Relaxed surfaces of As17Sm18Si4 (R-3m)

Miller indices refer to the conventional cell with roughly a = 4.2 Å, c = 196.0 Å. A slab's termination, or an adsorbate's site, needn't be the most stable one. Unless it was free, the lattice is the bulk crystal's, which may come from another functional.

A (0001) slab with Si4 beyond the crystal's formula (17 As, 8 Si and 18 Sm atoms), relaxed in r2SCAN:
43
Lattice="4.2073 0 0 -2.1037 3.6436 0 0 0 82.5548" pbc="T T F"
Si 0 0 7.691
Si 0 2.429 7.89
Si 0 0 10.044
Si 0 2.429 10.311
Sm 2.104 1.215 12.169
As 0 0 13.855
Sm 0 2.429 15.579
As 2.104 1.215 17.271
Sm 0 0 19.006
As 0 2.429 20.702
Sm 2.104 1.215 22.43
As 0 0 24.132
Sm 0 2.429 25.854
As 2.104 1.215 27.562
Sm 0 0 29.279
As 0 2.429 30.991
Sm 2.104 1.215 32.706
As 0 0 34.42
Sm 0 2.429 36.134
As 2.104 1.215 37.849
Sm 0 0 39.563
As 0 2.429 41.277
Sm 2.104 1.215 42.992
As 0 0 44.706
Sm 0 2.429 46.421
As 2.104 1.215 48.135
Sm 0 0 49.849
As 0 2.429 51.564
Sm 2.104 1.215 53.276
As 0 0 54.993
Sm 0 2.429 56.701
As 2.104 1.215 58.422
Sm 0 0 60.125
As 0 2.429 61.853
Sm 2.104 1.215 63.549
As 0 0 65.284
Sm 0 2.429 66.976
As 2.104 1.215 68.7
Sm 0 0 70.386
Si 0 2.429 72.244
Si 2.104 1.215 72.511
Si 0 2.429 74.664
Si 2.104 1.215 74.864

A (0001) slab with Si4Sm2 beyond the crystal's formula (17 As, 8 Si and 20 Sm atoms), relaxed in r2SCAN:
45
Lattice="4.2073 0 0 -2.1037 3.6436 0 0 0 86.2625" pbc="T T F"
Sm 0 0 7.881
Si 0 2.429 9.59
Si 2.104 1.215 9.651
Si 0 2.429 11.952
Si 2.104 1.215 12.069
Sm 0 0 14.037
As 0 2.429 15.708
Sm 2.104 1.215 17.423
As 0 0 19.124
Sm 0 2.429 20.847
As 2.104 1.215 22.554
Sm 0 0 24.275
As 0 2.429 25.984
Sm 2.104 1.215 27.702
As 0 0 29.414
Sm 0 2.429 31.13
As 2.104 1.215 32.844
Sm 0 0 34.559
As 0 2.429 36.273
Sm 2.104 1.215 37.988
As 0 0 39.702
Sm 0 2.429 41.417
As 2.104 1.215 43.131
Sm 0 0 44.846
As 0 2.429 46.561
Sm 2.104 1.215 48.275
As 0 0 49.99
Sm 0 2.429 51.704
As 2.104 1.215 53.419
Sm 0 0 55.132
As 0 2.429 56.848
Sm 2.104 1.215 58.56
As 0 0 60.278
Sm 0 2.429 61.988
As 2.104 1.215 63.709
Sm 0 0 65.415
As 0 2.429 67.138
Sm 2.104 1.215 68.839
As 0 0 70.554
Sm 0 2.429 72.226
Si 2.104 1.215 74.194
Si 0 0 74.311
Si 2.104 1.215 76.612
Si 0 0 76.672
Sm 0 2.429 78.381

A (0001) slab (17 As, 4 Si and 18 Sm atoms), relaxed in r2SCAN:
39
Lattice="4.2073 0 0 -2.1037 3.6436 0 0 0 77.8512" pbc="T T F"
Si 0 0 7.235
Si 0 2.429 7.896
Sm 2.104 1.215 9.847
As 0 0 11.496
Sm 0 2.429 13.222
As 2.104 1.215 14.923
Sm 0 0 16.642
As 0 2.429 18.352
Sm 2.104 1.215 20.069
As 0 0 21.782
Sm 0 2.429 23.497
As 2.104 1.215 25.211
Sm 0 0 26.926
As 0 2.429 28.64
Sm 2.104 1.215 30.355
As 0 0 32.068
Sm 0 2.429 33.783
As 2.104 1.215 35.497
Sm 0 0 37.211
As 0 2.429 38.926
Sm 2.104 1.215 40.64
As 0 0 42.354
Sm 0 2.429 44.068
As 2.104 1.215 45.783
Sm 0 0 47.496
As 0 2.429 49.212
Sm 2.104 1.215 50.925
As 0 0 52.64
Sm 0 2.429 54.354
As 2.104 1.215 56.069
Sm 0 0 57.783
As 0 2.429 59.499
Sm 2.104 1.215 61.209
As 0 0 62.928
Sm 0 2.429 64.629
As 2.104 1.215 66.355
Sm 0 0 68.004
Si 0 2.429 69.955
Si 2.104 1.215 70.616
